Relaxed crystal structures

SiIBr2 (C2/m), relaxed in r2SCAN+D4:
{"group": "C2/m", "cell": {"a": 7.012, "b": 11.668, "c": 7.815, "beta": 109.45}, "sites": [["Si", "4i", 0.0506, 0, 0.1584], ["I", "4i", 0.2498, 0, 0.7525], ["Br", "8j", 0.2344, 0.1554, 0.2591]]}

SiBr4 (P21/c), relaxed in r2SCAN+D4:
{"group": "P2_1/c", "cell": {"a": 10.14, "b": 6.712, "c": 10.248, "beta": 102.34}, "sites": [["Si", "4e", 0.2512, 0.4262, 0.1402], ["Br", "4e", 0.1936, 0.1168, 0.0858], ["Br", "4e", 0.3029, 0.58, 0.9689], ["Br", "4e", 0.0811, 0.5792, 0.1982], ["Br", "4e", 0.4264, 0.4301, 0.3084]]}

SiI3 (R-3), relaxed in r2SCAN+D4:
{"group": "R-3", "cell": {"a": 7.238, "c": 22.447}, "sites": [["Si", "6c", 0, 0, 0.0522], ["I", "18f", 0.3183, -0.0067, 0.0853]]}

Si2I3Br2 (P-1), relaxed in r2SCAN+D4:
{"group": "P-1", "cell": {"a": 7.39, "b": 12.641, "c": 9.146, "alpha": 51.08, "beta": 82.35, "gamma": 58.71}, "sites": [["Si", "2i", 0.0598, 0.9123, 0.1719], ["Si", "2i", 0.9329, 0.3501, 0.1113], ["I", "2i", 0.4086, 0.8651, 0.2559], ["I", "2i", 0.7775, 0.0455, 0.2787], ["I", "2i", 1.0992, 0.6591, 0.31], ["Br", "2i", 0.1915, 0.3738, 0.2292], ["Br", "2i", 0.65, 0.4503, 0.2173]]}

SiBr2 (P-1), relaxed in r2SCAN+D4:
{"group": "P-1", "cell": {"a": 6.789, "b": 4.544, "c": 6.527, "alpha": 110.96, "beta": 90.19, "gamma": 108.45}, "sites": [["Si", "2i", 0.7242, 0.7768, 0.0167], ["Br", "2i", 0.0849, 0.9213, 0.2197], ["Br", "2i", 0.6545, 0.2166, 0.2905]]}

Si2Br5 (P-1), relaxed in r2SCAN+D4:
{"group": "P-1", "cell": {"a": 6.801, "b": 11.761, "c": 9.583, "alpha": 49.1, "beta": 88.98, "gamma": 64.73}, "sites": [["Si", "2i", 0.0753, 0.9076, 0.1721], ["Si", "2i", 0.7865, 0.4328, -0.0228], ["Br", "2i", 0.399, 0.8883, 0.2475], ["Br", "2i", 0.8118, 0.0238, 0.2508], ["Br", "2i", 1.1466, 0.6389, 0.3374], ["Br", "2i", 0.2651, 0.2852, 0.2545], ["Br", "2i", 0.635, 0.4498, 0.2037]]}

Si2IBr4 (P-1), relaxed in r2SCAN+D4:
{"group": "P-1", "cell": {"a": 7.016, "b": 11.92, "c": 9.622, "alpha": 49.25, "beta": 87.28, "gamma": 63.2}, "sites": [["Si", "2i", 0.0692, 0.9114, 0.1697], ["Si", "2i", 0.7819, 0.4348, 0.9741], ["I", "2i", 0.4088, 0.8942, 0.2512], ["Br", "2i", 0.8014, 0.0316, 0.2446], ["Br", "2i", 0.1421, 0.6441, 0.3363], ["Br", "2i", 0.2599, 0.291, 0.2466], ["Br", "2i", 0.625, 0.4489, 0.2029]]}

Si2IBr4 (P-1), relaxed in r2SCAN+D3:
{"group": "P-1", "cell": {"a": 6.996, "b": 11.825, "c": 9.528, "alpha": 49.55, "beta": 87.25, "gamma": 63.16}, "sites": [["Si", "2i", 0.0691, 0.9113, 0.1704], ["Si", "2i", 0.7841, 0.4333, 0.9754], ["I", "2i", 0.4104, 0.8932, 0.2518], ["Br", "2i", 0.8018, 0.032, 0.2476], ["Br", "2i", 0.139, 0.644, 0.3368], ["Br", "2i", 0.2576, 0.2915, 0.2478], ["Br", "2i", 0.6236, 0.4512, 0.203]]}

Si2I2Br3 (P-1), relaxed in r2SCAN+D4:
{"group": "P-1", "cell": {"a": 7.058, "b": 12.212, "c": 9.694, "alpha": 49.42, "beta": 86.46, "gamma": 62.95}, "sites": [["Si", "2i", 0.0597, 0.92, 0.1657], ["Si", "2i", 0.7793, 0.4351, 0.9706], ["I", "2i", 0.39, 0.9096, 0.2459], ["Br", "2i", 0.7819, 0.0468, 0.228], ["I", "2i", 0.1379, 0.6326, 0.3524], ["Br", "2i", 0.254, 0.3014, 0.2461], ["Br", "2i", 0.62, 0.4521, 0.1986]]}

Si2I5 (P-1), relaxed in r2SCAN+D4:
{"group": "P-1", "cell": {"a": 7.272, "b": 11.492, "c": 9.714, "alpha": 54.49, "beta": 96.07, "gamma": 70.71}, "sites": [["Si", "2i", 0.0708, 0.9075, 0.1611], ["Si", "2i", 0.7839, 0.4327, 0.9975], ["I", "2i", 0.4342, 0.8475, 0.2648], ["I", "2i", 0.8541, 0.0297, 0.2653], ["I", "2i", 0.0469, 0.6614, 0.2706], ["I", "2i", 0.2414, 0.2769, 0.2342], ["I", "2i", 0.6444, 0.4606, 0.224]]}

Si2I2Br3 (P-1), relaxed in r2SCAN+D4:
{"group": "P-1", "cell": {"a": 6.853, "b": 12.472, "c": 9.58, "alpha": 50.4, "beta": 89.18, "gamma": 64.78}, "sites": [["Si", "2i", 0.0749, 0.9089, 0.1701], ["Si", "2i", 0.788, 0.4278, 0.9861], ["Br", "2i", 0.418, 0.8651, 0.2531], ["I", "2i", 0.8101, 0.0307, 0.2691], ["I", "2i", 0.1091, 0.6496, 0.3204], ["Br", "2i", 0.2513, 0.3161, 0.2506], ["Br", "2i", 0.6201, 0.4689, 0.1926]]}

Si2I3Br2 (P-1), relaxed in r2SCAN+D4:
{"group": "P-1", "cell": {"a": 7.143, "b": 12.319, "c": 9.554, "alpha": 50.78, "beta": 88.25, "gamma": 64.33}, "sites": [["Si", "2i", 0.068, 0.914, 0.168], ["Si", "2i", 0.7761, 0.4337, 0.9779], ["I", "2i", 0.4141, 0.8857, 0.252], ["I", "2i", 0.7964, 0.0386, 0.2618], ["I", "2i", 0.1192, 0.6445, 0.3296], ["Br", "2i", 0.2494, 0.3128, 0.2397], ["Br", "2i", 0.6124, 0.4617, 0.1976]]}
